Relaxed structures from a DFT study of the etch step *MoO2Cl + *Cl → MoO2Cl2(g) (the Mo is an adatom, and takes Cl from the terrace) on Mo(110) with 0.9 Cl per nm² on its terrace

They can include metastable forms and reference structures, such as a clean host or a free molecule. Learned potentials proposed many of the starting structures, and made any amorphous part.

A slab (Cl2Mo65O2), relaxed in r2SCAN+rVV10 with the first 32 atoms held:
69
Lattice="10.8912 0 0 -3.6304 10.2683 0 0 0 22.5" pbc="T T F"
Mo 0.908 1.284 6
Mo 3.63 1.284 6
Mo 6.353 1.284 6
Mo 9.076 1.284 6
Mo 0 3.851 6
Mo 2.723 3.851 6
Mo 5.446 3.851 6
Mo 8.168 3.851 6
Mo -0.908 6.418 6
Mo 1.815 6.418 6
Mo 4.538 6.418 6
Mo 7.261 6.418 6
Mo -1.815 8.985 6
Mo 0.908 8.985 6
Mo 3.63 8.985 6
Mo 6.353 8.985 6
Mo 0 0 8.223
Mo 2.723 0 8.223
Mo 5.446 0 8.223
Mo 8.168 0 8.223
Mo -0.908 2.567 8.223
Mo 1.815 2.567 8.223
Mo 4.538 2.567 8.223
Mo 7.261 2.567 8.223
Mo -1.815 5.134 8.223
Mo 0.908 5.134 8.223
Mo 3.63 5.134 8.223
Mo 6.353 5.134 8.223
Mo -2.723 7.701 8.223
Mo 0 7.701 8.223
Mo 2.723 7.701 8.223
Mo 5.446 7.701 8.223
Mo 0.916 1.272 10.438
Mo 6.34 1.273 10.435
Mo -0.006 3.813 10.434
Mo 5.455 3.837 10.444
Mo -0.916 6.437 10.435
Mo 0.901 8.996 10.448
Mo 3.666 8.995 10.43
Mo 6.368 8.977 10.442
Mo 3.613 1.282 10.465
Mo 9.073 1.287 10.476
Mo 2.72 3.843 10.474
Mo 8.177 3.849 10.462
Mo 1.805 6.424 10.458
Mo 4.544 6.417 10.472
Mo 7.265 6.432 10.459
Mo -1.808 8.981 10.465
Mo 4.554 10.235 12.544
Mo 5.46 0.001 12.591
Mo 2.706 0.06 12.57
Mo -0.801 2.506 12.595
Mo 4.651 2.538 12.573
Mo 6.354 5.103 12.561
Mo 9.053 5.134 12.611
Mo 0.842 5.184 12.568
Mo 8.105 7.677 12.576
Mo 2.655 7.764 12.587
Mo 7.263 10.257 12.595
Mo 1.848 2.649 12.709
Mo 7.265 2.563 12.658
Mo 3.777 5.032 12.717
Mo 5.387 7.633 12.707
Mo -0.018 7.711 12.748
O 2.207 4.414 13.981
O 3.828 6.72 13.989
Cl 8.797 3.423 14.529
Mo 1.721 6.487 14.457
Cl -0.067 7.718 15.351

A slab (Cl2Mo65O2), relaxed in r2SCAN+rVV10 with the first 32 atoms held:
69
Lattice="10.8912 0 0 -3.6304 10.2683 0 0 0 22.5" pbc="T T F"
Mo 0.908 1.284 6
Mo 3.63 1.284 6
Mo 6.353 1.284 6
Mo 9.076 1.284 6
Mo 0 3.851 6
Mo 2.723 3.851 6
Mo 5.446 3.851 6
Mo 8.168 3.851 6
Mo -0.908 6.418 6
Mo 1.815 6.418 6
Mo 4.538 6.418 6
Mo 7.261 6.418 6
Mo -1.815 8.985 6
Mo 0.908 8.985 6
Mo 3.63 8.985 6
Mo 6.353 8.985 6
Mo 0 0 8.223
Mo 2.723 0 8.223
Mo 5.446 0 8.223
Mo 8.168 0 8.223
Mo -0.908 2.567 8.223
Mo 1.815 2.567 8.223
Mo 4.538 2.567 8.223
Mo 7.261 2.567 8.223
Mo -1.815 5.134 8.223
Mo 0.908 5.134 8.223
Mo 3.63 5.134 8.223
Mo 6.353 5.134 8.223
Mo -2.723 7.701 8.223
Mo 0 7.701 8.223
Mo 2.723 7.701 8.223
Mo 5.446 7.701 8.223
Mo 0.897 1.286 10.434
Mo 3.6 1.251 10.438
Mo 6.376 1.28 10.412
Mo 5.449 3.851 10.443
Mo -0.896 6.396 10.424
Mo 4.527 6.433 10.429
Mo 7.296 6.443 10.434
Mo 6.348 8.996 10.448
Mo 9.067 1.292 10.463
Mo 0.003 3.848 10.476
Mo 2.725 3.836 10.476
Mo 8.166 3.865 10.481
Mo 1.82 6.413 10.467
Mo -1.807 8.978 10.479
Mo 0.909 8.98 10.474
Mo 3.627 8.991 10.452
Mo 4.59 2.466 12.543
Mo 8.156 7.7 12.545
Mo 0.014 0.019 12.6
Mo 2.643 0.045 12.593
Mo 8.152 0.035 12.594
Mo -0.772 2.522 12.58
Mo 0.786 5.195 12.588
Mo 6.313 5.241 12.564
Mo 0 7.638 12.639
Mo 2.787 7.609 12.602
Mo 5.421 7.722 12.59
Mo 1.882 10.26 12.624
Mo 1.88 2.597 12.727
Mo 7.275 2.561 12.71
Mo 3.61 5.125 12.701
Mo 9.04 5.096 12.716
O 7.558 4.263 13.949
O 3.383 3.439 13.971
Mo 5.468 3.829 14.402
Cl 0.365 9.361 14.478
Cl 5.543 3.738 16.7

A slab (Cl2Mo65O2), relaxed in r2SCAN+rVV10 with the first 32 atoms held:
69
Lattice="10.8912 0 0 -3.6304 10.2683 0 0 0 22.5" pbc="T T F"
Mo 0.908 1.284 6
Mo 3.63 1.284 6
Mo 6.353 1.284 6
Mo 9.076 1.284 6
Mo 0 3.851 6
Mo 2.723 3.851 6
Mo 5.446 3.851 6
Mo 8.168 3.851 6
Mo -0.908 6.418 6
Mo 1.815 6.418 6
Mo 4.538 6.418 6
Mo 7.261 6.418 6
Mo -1.815 8.985 6
Mo 0.908 8.985 6
Mo 3.63 8.985 6
Mo 6.353 8.985 6
Mo 0 0 8.223
Mo 2.723 0 8.223
Mo 5.446 0 8.223
Mo 8.168 0 8.223
Mo -0.908 2.567 8.223
Mo 1.815 2.567 8.223
Mo 4.538 2.567 8.223
Mo 7.261 2.567 8.223
Mo -1.815 5.134 8.223
Mo 0.908 5.134 8.223
Mo 3.63 5.134 8.223
Mo 6.353 5.134 8.223
Mo -2.723 7.701 8.223
Mo 0 7.701 8.223
Mo 2.723 7.701 8.223
Mo 5.446 7.701 8.223
Mo 0.001 3.821 10.42
Mo 5.439 3.832 10.427
Mo 1.806 6.425 10.448
Mo 0.901 8.996 10.446
Mo 3.67 8.992 10.422
Mo 6.371 8.983 10.443
Mo 0.92 1.277 10.451
Mo 3.616 1.28 10.468
Mo 6.357 1.277 10.451
Mo 9.087 1.281 10.451
Mo 2.725 3.848 10.475
Mo 8.167 3.856 10.458
Mo -0.929 6.427 10.466
Mo 4.551 6.414 10.485
Mo 7.259 6.427 10.478
Mo -1.809 8.991 10.46
Mo 5.448 0.002 12.586
Mo 2.704 0.058 12.582
Mo 4.625 2.534 12.572
Mo 7.294 2.527 12.601
Mo -0.899 2.571 12.551
Mo -1.748 5.07 12.639
Mo 6.397 5.05 12.611
Mo 0.846 5.175 12.578
Mo 8.066 7.717 12.603
Mo 2.653 7.757 12.578
Mo 4.564 10.238 12.554
Mo 7.265 10.235 12.604
Mo 1.865 2.638 12.693
Mo 3.804 5.028 12.715
Mo -0.006 7.732 12.736
Mo 5.326 7.688 12.719
O 2.227 4.43 13.978
O 3.844 6.717 13.984
Cl 7.796 6.027 14.525
Mo 1.723 6.492 14.454
Cl -0.04 7.768 15.332

A slab (Cl2Mo65O2), relaxed in r2SCAN+rVV10 with the first 32 atoms held:
69
Lattice="10.8912 0 0 -3.6304 10.2683 0 0 0 22.5" pbc="T T F"
Mo 0.908 1.284 6
Mo 3.63 1.284 6
Mo 6.353 1.284 6
Mo 9.076 1.284 6
Mo 0 3.851 6
Mo 2.723 3.851 6
Mo 5.446 3.851 6
Mo 8.168 3.851 6
Mo -0.908 6.418 6
Mo 1.815 6.418 6
Mo 4.538 6.418 6
Mo 7.261 6.418 6
Mo -1.815 8.985 6
Mo 0.908 8.985 6
Mo 3.63 8.985 6
Mo 6.353 8.985 6
Mo 0 0 8.223
Mo 2.723 0 8.223
Mo 5.446 0 8.223
Mo 8.168 0 8.223
Mo -0.908 2.567 8.223
Mo 1.815 2.567 8.223
Mo 4.538 2.567 8.223
Mo 7.261 2.567 8.223
Mo -1.815 5.134 8.223
Mo 0.908 5.134 8.223
Mo 3.63 5.134 8.223
Mo 6.353 5.134 8.223
Mo -2.723 7.701 8.223
Mo 0 7.701 8.223
Mo 2.723 7.701 8.223
Mo 5.446 7.701 8.223
Mo 3.599 1.244 10.406
Mo 0.889 1.281 10.443
Mo 6.337 1.279 10.436
Mo -0.887 6.414 10.448
Mo 7.286 6.433 10.438
Mo 0.903 8.968 10.438
Mo 9.069 1.282 10.462
Mo 2.722 3.846 10.468
Mo 0.006 3.851 10.472
Mo 5.461 3.855 10.457
Mo 8.175 3.88 10.463
Mo 1.823 6.413 10.453
Mo 4.536 6.417 10.468
Mo -1.818 8.977 10.467
Mo 3.619 8.996 10.459
Mo 6.332 8.992 10.472
Mo 4.46 2.491 12.542
Mo -0.906 10.243 12.532
Mo 8.198 0.029 12.645
Mo 10.881 0.009 12.6
Mo -0.784 2.521 12.585
Mo 0.902 5.137 12.582
Mo 6.351 5.194 12.637
Mo -2.717 7.684 12.556
Mo 0.006 7.671 12.592
Mo 2.708 7.719 12.566
Mo 5.443 7.748 12.59
Mo 1.825 10.264 12.61
Mo 1.809 2.598 12.683
Mo 7.317 2.563 12.655
Mo 9.04 5.105 12.694
Mo 3.646 5.219 12.709
O 7.594 4.2 14.011
O 4.972 5.352 14.258
Mo 5.622 3.477 14.423
Cl 6.774 1.023 14.728
Cl 3.299 2.572 14.913

A slab (Cl2Mo65O2), relaxed in r2SCAN+rVV10 with the first 32 atoms held:
69
Lattice="10.8912 0 0 -3.6304 10.2683 0 0 0 22.5" pbc="T T F"
Mo 0.908 1.284 6
Mo 3.63 1.284 6
Mo 6.353 1.284 6
Mo 9.076 1.284 6
Mo 0 3.851 6
Mo 2.723 3.851 6
Mo 5.446 3.851 6
Mo 8.168 3.851 6
Mo -0.908 6.418 6
Mo 1.815 6.418 6
Mo 4.538 6.418 6
Mo 7.261 6.418 6
Mo -1.815 8.985 6
Mo 0.908 8.985 6
Mo 3.63 8.985 6
Mo 6.353 8.985 6
Mo 0 0 8.223
Mo 2.723 0 8.223
Mo 5.446 0 8.223
Mo 8.168 0 8.223
Mo -0.908 2.567 8.223
Mo 1.815 2.567 8.223
Mo 4.538 2.567 8.223
Mo 7.261 2.567 8.223
Mo -1.815 5.134 8.223
Mo 0.908 5.134 8.223
Mo 3.63 5.134 8.223
Mo 6.353 5.134 8.223
Mo -2.723 7.701 8.223
Mo 0 7.701 8.223
Mo 2.723 7.701 8.223
Mo 5.446 7.701 8.223
Mo 0.928 1.263 10.443
Mo 6.356 1.3 10.433
Mo -0.014 3.816 10.428
Mo 8.154 3.843 10.433
Mo -0.914 6.412 10.45
Mo 0.911 8.993 10.45
Mo 3.659 9.01 10.428
Mo 6.379 8.972 10.442
Mo 3.63 1.277 10.467
Mo 9.091 1.273 10.461
Mo 2.707 3.85 10.471
Mo 5.432 3.86 10.462
Mo 1.818 6.415 10.474
Mo 4.533 6.432 10.472
Mo 7.266 6.42 10.467
Mo -1.802 8.975 10.472
Mo -0.89 2.533 12.538
Mo 4.575 10.262 12.537
Mo 2.677 0.053 12.581
Mo 4.62 2.534 12.563
Mo 7.28 2.553 12.59
Mo -1.804 5.132 12.633
Mo 0.83 5.059 12.572
Mo 6.411 5.068 12.563
Mo 8.103 7.726 12.58
Mo 2.768 7.798 12.573
Mo -3.611 10.255 12.615
Mo 1.82 10.259 12.632
Mo 1.862 2.578 12.703
Mo 3.675 5.101 12.743
Mo 0.07 7.651 12.726
Mo 5.449 7.653 12.703
O 2.167 4.255 14.005
O 3.971 6.804 14.005
Mo 1.905 6.353 14.404
Cl -0.556 5.991 14.817
Cl 1.431 8.796 14.816

A slab (Cl2Mo65O2), relaxed in r2SCAN+rVV10 with the first 32 atoms held:
69
Lattice="10.8912 0 0 -3.6304 10.2683 0 0 0 22.5" pbc="T T F"
Mo 0.908 1.284 6
Mo 3.63 1.284 6
Mo 6.353 1.284 6
Mo 9.076 1.284 6
Mo 0 3.851 6
Mo 2.723 3.851 6
Mo 5.446 3.851 6
Mo 8.168 3.851 6
Mo -0.908 6.418 6
Mo 1.815 6.418 6
Mo 4.538 6.418 6
Mo 7.261 6.418 6
Mo -1.815 8.985 6
Mo 0.908 8.985 6
Mo 3.63 8.985 6
Mo 6.353 8.985 6
Mo 0 0 8.223
Mo 2.723 0 8.223
Mo 5.446 0 8.223
Mo 8.168 0 8.223
Mo -0.908 2.567 8.223
Mo 1.815 2.567 8.223
Mo 4.538 2.567 8.223
Mo 7.261 2.567 8.223
Mo -1.815 5.134 8.223
Mo 0.908 5.134 8.223
Mo 3.63 5.134 8.223
Mo 6.353 5.134 8.223
Mo -2.723 7.701 8.223
Mo 0 7.701 8.223
Mo 2.723 7.701 8.223
Mo 5.446 7.701 8.223
Mo 0.926 1.269 10.447
Mo 6.353 1.284 10.448
Mo -0.008 3.821 10.435
Mo 8.154 3.841 10.429
Mo 0.912 8.996 10.437
Mo 3.666 9.003 10.424
Mo 6.378 8.978 10.448
Mo 3.622 1.28 10.463
Mo 9.088 1.278 10.462
Mo 2.71 3.848 10.478
Mo 5.439 3.856 10.46
Mo -0.918 6.426 10.455
Mo 1.811 6.413 10.471
Mo 4.542 6.423 10.464
Mo 7.267 6.424 10.463
Mo -1.801 8.977 10.473
Mo -0.883 2.527 12.535
Mo 4.542 10.255 12.549
Mo 2.735 0.017 12.584
Mo 4.624 2.538 12.566
Mo 7.281 2.557 12.595
Mo -1.816 5.141 12.623
Mo 0.811 5.09 12.562
Mo 6.426 5.074 12.565
Mo 8.093 7.73 12.589
Mo 2.694 7.771 12.578
Mo -3.602 10.266 12.603
Mo 1.826 10.254 12.599
Mo 1.876 2.608 12.702
Mo 3.72 5.103 12.737
Mo 0.043 7.677 12.728
Mo 5.433 7.653 12.696
O 2.157 4.337 13.972
O 3.984 6.835 13.981
Mo 1.954 6.394 14.487
Cl -0.563 6.058 14.731
Cl 1.87 7.88 16.251
